Relaxed structures from a DFT study of these cases:
- H2 adsorbed on a full inhibitor layer of methanethiol (bound by MeSH + OH* → CH3S* + H2O; 4.5 per nm²) on amorphous Al2O3 with 7.2 OH per nm²
- the reaction CH3S* + H2 → MeSH + H* at a full inhibitor layer of methanethiol (bound by MeSH + OH* → CH3S* + H2O; 4.5 per nm²) on amorphous Al2O3 with 7.2 OH per nm²

They can include metastable forms and reference structures, such as a clean host or a free molecule. Learned potentials proposed many of the starting structures, and made any amorphous part.

A slab (Al36C5H24O56S5), relaxed in r2SCAN+rVV10 with the first 52 atoms held:
126
Lattice="10.3634 0 0 -0.0736 10.699 0 0 0 30" pbc="T T F"
H 0.559 4.656 6
H 9.607 0.713 6.199
H 5.632 10.403 6.731
O 0.467 5.129 6.829
O 9.748 10.666 6.761
H 9.216 6.821 7.071
O 5.081 10.394 7.52
H 5.85 3.325 7.611
H 1.074 0.032 7.696
O 8.667 6.339 7.703
O 9.895 2.857 7.856
O 7.309 9.059 7.923
O 7.394 1.112 8.008
O 5.21 2.731 8.013
O 2.407 3.369 8.13
Al 9.449 4.684 8.081
Al 1.776 5.05 8.104
O 2.843 6.349 8.106
Al 8.641 10.293 8.097
O 1.708 0.529 8.281
Al 1.059 2.227 8.485
Al 5.694 1.061 8.626
O 7.882 4.029 8.639
O 9.609 8.793 8.656
Al 8.473 2.212 8.85
Al 5.698 9.097 8.78
Al 8.071 7.672 8.858
O 3.776 9.044 9.201
Al 3.864 3.176 9.336
O 0.419 4.942 9.326
O 9.387 0.712 9.424
Al 3.141 7.388 9.432
O 4.031 1.361 9.509
O 6.329 7.542 9.528
Al 2.936 10.63 9.5
O 5.972 10.427 9.972
Al 6.879 4.149 10.114
O 0.801 2.328 10.245
O 5.134 4.168 10.174
Al 10.305 8.272 10.16
O 1.593 7.613 10.329
O 9.011 7.104 10.36
O 7.605 2.534 10.503
O 2.728 4.054 10.619
Al 0.226 0.58 10.739
O 4.096 6.629 10.674
Al 0.954 4.024 10.781
O 1.936 10.629 10.955
O 7.274 5.504 11.122
Al 5.875 6.843 11.183
O 9.971 9.604 11.252
Al 4.009 4.947 11.604
Al 5.881 10.136 11.649
Al 8.893 5.909 11.681
O 10.033 4.496 11.918
Al 8.055 1.866 12.083
Al 1.973 7.248 12.068
O 9.752 1.291 12.248
O 6.404 8.496 12.168
O 6.844 0.667 12.54
O 2.458 5.641 12.564
O 5.243 5.97 12.637
O 4.431 10.551 12.636
O 4.539 3.583 12.747
O 0.305 7.435 12.698
Al 2.579 10.4 12.68
Al 10.068 9.089 12.901
O 2.804 8.525 13.001
O 7.719 3.2 13.177
O 2.348 1.392 13.365
O 8.58 5.911 13.417
O 0.907 10.157 13.539
Al 0.434 1.156 13.744
Al 3.533 2.603 13.83
Al 6.066 3.498 13.75
Al 9.466 4.314 13.783
Al 7.013 8.561 13.911
Al 5.594 0.444 14.001
O 8.782 8.556 13.96
O 0.26 2.878 14.337
Al 2.166 5.326 14.298
Al 5.16 6.222 14.352
Al 9.698 6.915 14.44
O 5.169 2.055 14.509
O 0.443 5.476 14.535
H 1.215 3.243 14.599
O 2.576 3.715 14.747
Al 2.935 8.215 14.767
O 6.807 10.171 14.757
O 3.433 6.5 14.893
O 5.987 7.606 14.868
O 6.072 4.808 14.964
O 9.556 0.816 15.062
O 8.676 3.971 15.415
S 4.015 9.965 15.723
Al 8.125 10.681 15.825
H 1.86 0.273 15.942
Al 9.409 2.453 15.94
O 8.585 6.593 15.916
S 0.917 8.22 15.854
Al 7.524 5.139 16.012
C 2.808 0.344 16.465
H 3.18 1.368 16.451
O 7.835 1.605 16.545
H 8.44 7.387 16.49
H 1.013 6.026 16.925
H 7.227 1.998 17.179
C 1.189 7.054 17.239
H 6.088 8.692 17.349
H 2.656 0.041 17.498
S 8.459 9.235 17.493
S 0.467 2.708 17.63
H 2.202 7.168 17.62
H 0.472 7.323 18.012
S 6.834 4.784 18.081
C 6.735 9.121 18.112
H 6.363 10.101 18.41
H 9.226 4.914 18.602
H 9.668 0.943 18.861
H 8.392 6.454 18.932
C 9.877 1.999 19.025
C 8.315 5.368 18.993
H 6.751 8.47 18.984
H 8.941 2.538 19.173
H 0.126 2.109 19.918
H 8.191 5.082 20.036

A slab (Al36C5H26O56S5), relaxed in r2SCAN+rVV10 with the first 52 atoms held:
128
Lattice="10.3634 0 0 -0.0736 10.699 0 0 0 30" pbc="T T F"
H 0.559 4.656 6
H 9.607 0.713 6.199
H 5.632 10.403 6.731
O 0.467 5.129 6.829
O 9.748 10.666 6.761
H 9.216 6.821 7.071
O 5.081 10.394 7.52
H 5.85 3.325 7.611
H 1.074 0.032 7.696
O 8.667 6.339 7.703
O 9.895 2.857 7.856
O 7.309 9.059 7.923
O 7.394 1.112 8.008
O 5.21 2.731 8.013
O 2.407 3.369 8.13
Al 9.449 4.684 8.081
Al 1.776 5.05 8.104
O 2.843 6.349 8.106
Al 8.641 10.293 8.097
O 1.708 0.529 8.281
Al 1.059 2.227 8.485
Al 5.694 1.061 8.626
O 7.882 4.029 8.639
O 9.609 8.793 8.656
Al 8.473 2.212 8.85
Al 5.698 9.097 8.78
Al 8.071 7.672 8.858
O 3.776 9.044 9.201
Al 3.864 3.176 9.336
O 0.419 4.942 9.326
O 9.387 0.712 9.424
Al 3.141 7.388 9.432
O 4.031 1.361 9.509
O 6.329 7.542 9.528
Al 2.936 10.63 9.5
O 5.972 10.427 9.972
Al 6.879 4.149 10.114
O 0.801 2.328 10.245
O 5.134 4.168 10.174
Al 10.305 8.272 10.16
O 1.593 7.613 10.329
O 9.011 7.104 10.36
O 7.605 2.534 10.503
O 2.728 4.054 10.619
Al 0.226 0.58 10.739
O 4.096 6.629 10.674
Al 0.954 4.024 10.781
O 1.936 10.629 10.955
O 7.274 5.504 11.122
Al 5.875 6.843 11.183
O 9.971 9.604 11.252
Al 4.009 4.947 11.604
Al 5.882 10.136 11.65
Al 8.893 5.907 11.679
O 10.032 4.495 11.917
Al 8.056 1.867 12.083
Al 1.975 7.249 12.068
O 9.752 1.29 12.249
O 6.405 8.496 12.167
O 6.847 0.667 12.541
O 2.458 5.641 12.564
O 5.243 5.97 12.637
O 4.432 10.552 12.637
O 4.541 3.584 12.748
O 0.308 7.438 12.702
Al 2.58 10.401 12.68
Al 10.069 9.092 12.901
O 2.806 8.526 13.002
O 7.721 3.201 13.178
O 2.348 1.395 13.363
O 8.58 5.913 13.415
O 0.909 10.158 13.54
Al 0.435 1.157 13.745
Al 3.534 2.605 13.83
Al 6.067 3.498 13.752
Al 9.462 4.313 13.784
Al 7.013 8.559 13.909
Al 5.595 0.445 14.001
O 8.782 8.559 13.96
O 0.257 2.878 14.339
Al 2.167 5.325 14.297
Al 5.16 6.221 14.352
Al 9.703 6.916 14.435
O 5.17 2.056 14.509
O 0.443 5.473 14.532
H 1.207 3.243 14.602
O 2.579 3.716 14.749
Al 2.938 8.215 14.767
O 6.803 10.166 14.756
O 3.434 6.5 14.893
O 5.987 7.604 14.867
O 6.072 4.809 14.967
O 9.558 0.815 15.062
O 8.67 3.972 15.42
S 4.004 9.976 15.724
Al 8.129 10.671 15.819
H 1.828 0.233 15.936
Al 9.398 2.451 15.944
O 8.593 6.598 15.909
S 0.921 8.211 15.856
Al 7.526 5.15 16.012
C 2.779 0.35 16.444
H 3.121 1.382 16.393
O 7.829 1.593 16.537
H 8.452 7.391 16.485
H 1.017 6.009 16.909
H 7.191 1.947 17.164
C 1.197 7.034 17.23
H 6.09 8.71 17.306
H 2.648 0.078 17.489
S 8.464 9.229 17.491
S 0.449 2.713 17.638
H 2.213 7.142 17.607
H 5.18 1.487 17.93
H 0.486 7.296 18.011
S 6.837 4.858 18.091
C 6.738 9.086 18.096
H 5.322 2.18 18.167
H 6.374 10.048 18.456
H 9.232 4.947 18.6
H 9.629 0.974 18.887
H 8.434 6.509 18.913
H 6.746 8.379 18.923
C 9.838 2.033 19.033
C 8.333 5.426 18.989
H 8.901 2.577 19.159
H 0.075 2.158 19.932
H 8.207 5.156 20.036

A slab (Al36C5H26O56S5), relaxed in r2SCAN+rVV10 with the first 52 atoms held:
128
Lattice="10.3634 0 0 -0.0736 10.699 0 0 0 30" pbc="T T F"
H 0.559 4.656 6
H 9.607 0.713 6.199
H 5.632 10.403 6.731
O 0.467 5.129 6.829
O 9.748 10.666 6.761
H 9.216 6.821 7.071
O 5.081 10.394 7.52
H 5.85 3.325 7.611
H 1.074 0.032 7.696
O 8.667 6.339 7.703
O 9.895 2.857 7.856
O 7.309 9.059 7.923
O 7.394 1.112 8.008
O 5.21 2.731 8.013
O 2.407 3.369 8.13
Al 9.449 4.684 8.081
Al 1.776 5.05 8.104
O 2.843 6.349 8.106
Al 8.641 10.293 8.097
O 1.708 0.529 8.281
Al 1.059 2.227 8.485
Al 5.694 1.061 8.626
O 7.882 4.029 8.639
O 9.609 8.793 8.656
Al 8.473 2.212 8.85
Al 5.698 9.097 8.78
Al 8.071 7.672 8.858
O 3.776 9.044 9.201
Al 3.864 3.176 9.336
O 0.419 4.942 9.326
O 9.387 0.712 9.424
Al 3.141 7.388 9.432
O 4.031 1.361 9.509
O 6.329 7.542 9.528
Al 2.936 10.63 9.5
O 5.972 10.427 9.972
Al 6.879 4.149 10.114
O 0.801 2.328 10.245
O 5.134 4.168 10.174
Al 10.305 8.272 10.16
O 1.593 7.613 10.329
O 9.011 7.104 10.36
O 7.605 2.534 10.503
O 2.728 4.054 10.619
Al 0.226 0.58 10.739
O 4.096 6.629 10.674
Al 0.954 4.024 10.781
O 1.936 10.629 10.955
O 7.274 5.504 11.122
Al 5.875 6.843 11.183
O 9.971 9.604 11.252
Al 4.009 4.947 11.604
Al 5.881 10.136 11.65
Al 8.893 5.909 11.681
O 10.033 4.496 11.917
Al 8.054 1.866 12.083
Al 1.974 7.249 12.068
O 9.751 1.29 12.247
O 6.404 8.496 12.168
O 6.844 0.667 12.54
O 2.458 5.641 12.563
O 5.243 5.969 12.638
O 4.431 10.552 12.637
O 4.539 3.584 12.749
O 0.306 7.436 12.699
Al 2.579 10.4 12.68
Al 10.068 9.09 12.901
O 2.804 8.526 13.001
O 7.717 3.201 13.177
O 2.347 1.392 13.364
O 8.581 5.912 13.417
O 0.907 10.157 13.539
Al 0.433 1.157 13.742
Al 3.533 2.603 13.829
Al 6.065 3.499 13.753
Al 9.465 4.315 13.782
Al 7.013 8.561 13.911
Al 5.594 0.443 14.002
O 8.782 8.557 13.96
O 0.259 2.878 14.333
Al 2.166 5.327 14.298
Al 5.161 6.222 14.353
Al 9.7 6.916 14.439
O 5.168 2.055 14.51
O 0.443 5.477 14.535
H 1.213 3.243 14.594
O 2.573 3.714 14.743
Al 2.936 8.215 14.766
O 6.808 10.171 14.757
O 3.433 6.501 14.891
O 5.988 7.606 14.868
O 6.072 4.809 14.968
O 9.555 0.816 15.06
O 8.676 3.971 15.414
S 4.018 9.963 15.724
Al 8.127 10.68 15.824
H 1.869 0.283 15.939
Al 9.408 2.453 15.937
O 8.587 6.595 15.914
S 0.918 8.22 15.854
Al 7.527 5.141 16.013
C 2.814 0.344 16.469
H 3.193 1.365 16.465
O 7.837 1.604 16.547
H 8.442 7.388 16.489
H 0.997 6.027 16.928
H 7.231 1.994 17.184
C 1.194 7.053 17.237
H 3.321 4.242 17.39
H 6.089 8.704 17.361
H 2.654 0.032 17.498
S 8.464 9.235 17.493
S 0.475 2.71 17.618
H 2.216 7.149 17.6
H 3.919 4.588 17.67
H 0.496 7.336 18.022
S 6.87 4.789 18.096
C 6.743 9.128 18.12
H 6.378 10.109 18.423
H 9.271 4.92 18.578
H 9.688 0.953 18.872
H 8.444 6.464 18.908
C 9.894 2.011 19.024
C 8.366 5.379 18.979
H 6.76 8.475 18.991
H 8.957 2.549 19.171
H 0.146 2.132 19.914
H 8.258 5.101 20.026

A slab (Al36C5H24O56S5), relaxed in r2SCAN+rVV10 with the first 52 atoms held:
126
Lattice="10.3634 0 0 -0.0736 10.699 0 0 0 30" pbc="T T F"
H 0.559 4.656 6
H 9.607 0.713 6.199
H 5.632 10.403 6.731
O 0.467 5.129 6.829
O 9.748 10.666 6.761
H 9.216 6.821 7.071
O 5.081 10.394 7.52
H 5.85 3.325 7.611
H 1.074 0.032 7.696
O 8.667 6.339 7.703
O 9.895 2.857 7.856
O 7.309 9.059 7.923
O 7.394 1.112 8.008
O 5.21 2.731 8.013
O 2.407 3.369 8.13
Al 9.449 4.684 8.081
Al 1.776 5.05 8.104
O 2.843 6.349 8.106
Al 8.641 10.293 8.097
O 1.708 0.529 8.281
Al 1.059 2.227 8.485
Al 5.694 1.061 8.626
O 7.882 4.029 8.639
O 9.609 8.793 8.656
Al 8.473 2.212 8.85
Al 5.698 9.097 8.78
Al 8.071 7.672 8.858
O 3.776 9.044 9.201
Al 3.864 3.176 9.336
O 0.419 4.942 9.326
O 9.387 0.712 9.424
Al 3.141 7.388 9.432
O 4.031 1.361 9.509
O 6.329 7.542 9.528
Al 2.936 10.63 9.5
O 5.972 10.427 9.972
Al 6.879 4.149 10.114
O 0.801 2.328 10.245
O 5.134 4.168 10.174
Al 10.305 8.272 10.16
O 1.593 7.613 10.329
O 9.011 7.104 10.36
O 7.605 2.534 10.503
O 2.728 4.054 10.619
Al 0.226 0.58 10.739
O 4.096 6.629 10.674
Al 0.954 4.024 10.781
O 1.936 10.629 10.955
O 7.274 5.504 11.122
Al 5.875 6.843 11.183
O 9.971 9.604 11.252
Al 4.009 4.947 11.604
Al 5.881 10.136 11.649
Al 8.893 5.909 11.681
O 10.033 4.496 11.918
Al 8.056 1.866 12.083
Al 1.974 7.248 12.068
O 9.752 1.291 12.248
O 6.404 8.496 12.168
O 6.846 0.667 12.54
O 2.458 5.641 12.565
O 5.243 5.97 12.637
O 4.432 10.551 12.636
O 4.54 3.583 12.747
O 0.306 7.435 12.699
Al 2.58 10.4 12.68
Al 10.068 9.089 12.901
O 2.804 8.525 13.001
O 7.719 3.2 13.177
O 2.348 1.392 13.366
O 8.581 5.911 13.418
O 0.908 10.157 13.539
Al 0.434 1.156 13.744
Al 3.534 2.604 13.83
Al 6.066 3.497 13.75
Al 9.465 4.313 13.782
Al 7.013 8.561 13.91
Al 5.594 0.443 14.001
O 8.782 8.557 13.96
O 0.261 2.877 14.337
Al 2.167 5.327 14.299
Al 5.161 6.221 14.352
Al 9.7 6.915 14.439
O 5.17 2.055 14.509
O 0.444 5.476 14.536
H 1.214 3.242 14.599
O 2.578 3.715 14.748
Al 2.934 8.216 14.766
O 6.806 10.17 14.758
O 3.434 6.501 14.894
O 5.99 7.603 14.868
O 6.072 4.808 14.964
O 9.556 0.815 15.062
O 8.676 3.97 15.415
S 4.014 9.965 15.721
Al 8.126 10.678 15.825
Al 9.407 2.451 15.94
O 8.589 6.593 15.916
S 0.916 8.224 15.851
H 1.857 0.266 15.951
Al 7.526 5.14 16.011
H 3.175 1.368 16.447
C 2.808 0.343 16.467
O 7.835 1.603 16.544
H 8.449 7.387 16.492
H 0.964 6.039 16.939
H 7.23 1.988 17.186
C 1.181 7.062 17.241
H 6.115 8.558 17.296
H 2.665 0.042 17.502
S 8.446 9.23 17.496
S 0.468 2.704 17.627
H 2.206 7.144 17.598
H 0.493 7.365 18.028
S 6.837 4.785 18.081
C 6.707 9.062 18.057
H 6.271 10.035 18.28
H 9.229 4.923 18.603
H 9.667 0.959 18.885
H 8.39 6.46 18.931
C 9.872 2.018 19.03
C 8.315 5.374 18.993
H 6.721 8.464 18.966
H 8.935 2.558 19.164
H 0.117 2.146 19.924
H 8.193 5.089 20.036

A slab (Al36C4H22O56S4), relaxed in r2SCAN+rVV10 with the first 52 atoms held:
122
Lattice="10.3634 0 0 -0.0736 10.699 0 0 0 30" pbc="T T F"
H 0.559 4.656 6
H 9.607 0.713 6.198
H 5.632 10.403 6.731
O 0.467 5.129 6.828
O 9.748 10.666 6.761
H 9.216 6.821 7.071
O 5.081 10.394 7.52
H 5.85 3.325 7.611
H 1.074 0.032 7.696
O 8.667 6.339 7.703
O 9.895 2.857 7.856
O 7.309 9.059 7.923
O 7.394 1.112 8.008
O 5.21 2.731 8.013
O 2.407 3.369 8.13
Al 9.449 4.684 8.081
Al 1.776 5.05 8.104
O 2.843 6.349 8.106
Al 8.641 10.293 8.097
O 1.708 0.529 8.281
Al 1.059 2.227 8.485
Al 5.694 1.061 8.626
O 7.882 4.029 8.639
O 9.609 8.793 8.656
Al 8.473 2.212 8.85
Al 5.698 9.097 8.78
Al 8.071 7.672 8.858
O 3.776 9.044 9.201
Al 3.864 3.176 9.336
O 0.419 4.942 9.326
O 9.387 0.712 9.424
Al 3.141 7.388 9.432
O 4.031 1.361 9.509
O 6.329 7.542 9.528
Al 2.936 10.63 9.5
O 5.972 10.427 9.972
Al 6.879 4.149 10.114
O 0.801 2.328 10.245
O 5.134 4.168 10.174
Al 10.305 8.272 10.16
O 1.593 7.613 10.329
O 9.011 7.104 10.36
O 7.605 2.534 10.503
O 2.728 4.054 10.619
Al 0.226 0.58 10.739
O 4.096 6.629 10.674
Al 0.954 4.024 10.781
O 1.936 10.629 10.955
O 7.274 5.504 11.122
Al 5.875 6.843 11.183
O 9.971 9.604 11.252
Al 4.009 4.947 11.604
Al 5.883 10.138 11.649
Al 8.895 5.905 11.679
O 10.031 4.494 11.915
Al 8.059 1.87 12.083
Al 1.974 7.249 12.068
O 6.406 8.497 12.164
O 9.751 1.285 12.253
O 6.845 0.674 12.537
O 2.457 5.642 12.562
O 5.241 5.972 12.637
O 4.434 10.553 12.636
O 4.549 3.583 12.745
O 0.307 7.437 12.703
Al 2.582 10.401 12.68
Al 10.069 9.091 12.901
O 2.806 8.526 13.001
O 7.732 3.201 13.189
O 2.351 1.392 13.367
O 8.578 5.912 13.414
O 0.909 10.158 13.54
Al 0.44 1.158 13.746
Al 3.537 2.608 13.826
Al 6.072 3.505 13.757
Al 9.444 4.309 13.793
Al 7.01 8.555 13.905
Al 5.601 0.449 13.997
O 8.781 8.563 13.961
O 0.246 2.88 14.319
Al 2.161 5.324 14.295
Al 5.16 6.218 14.352
Al 9.696 6.913 14.437
O 5.174 2.058 14.511
O 0.437 5.473 14.54
H 1.188 3.242 14.596
O 2.581 3.718 14.739
O 6.813 10.169 14.746
Al 2.941 8.214 14.765
O 3.43 6.498 14.893
O 5.963 7.62 14.862
O 6.083 4.816 14.965
O 9.582 0.808 15.092
O 8.67 3.963 15.451
S 4.019 9.972 15.718
Al 8.141 10.645 15.814
O 8.582 6.6 15.9
S 0.92 8.229 15.853
H 1.861 0.26 15.969
Al 9.404 2.443 15.96
Al 7.523 5.142 16.063
H 3.176 1.393 16.395
C 2.825 0.364 16.459
O 7.827 1.565 16.543
H 8.461 7.38 16.496
H 1.071 6.035 16.916
H 7.23 1.843 17.238
C 1.187 7.067 17.241
H 6.086 8.568 17.239
H 2.717 0.094 17.507
S 8.422 9.205 17.496
S 0.447 2.771 17.639
H 7.01 5.01 17.557
H 2.177 7.226 17.663
H 0.428 7.295 17.987
C 6.678 9.02 18.032
H 0.362 0.376 18.154
H 6.248 9.982 18.31
C 0.198 1.304 18.701
H 6.687 8.372 18.906
H 9.559 1.284 19.124
H 0.92 1.37 19.513
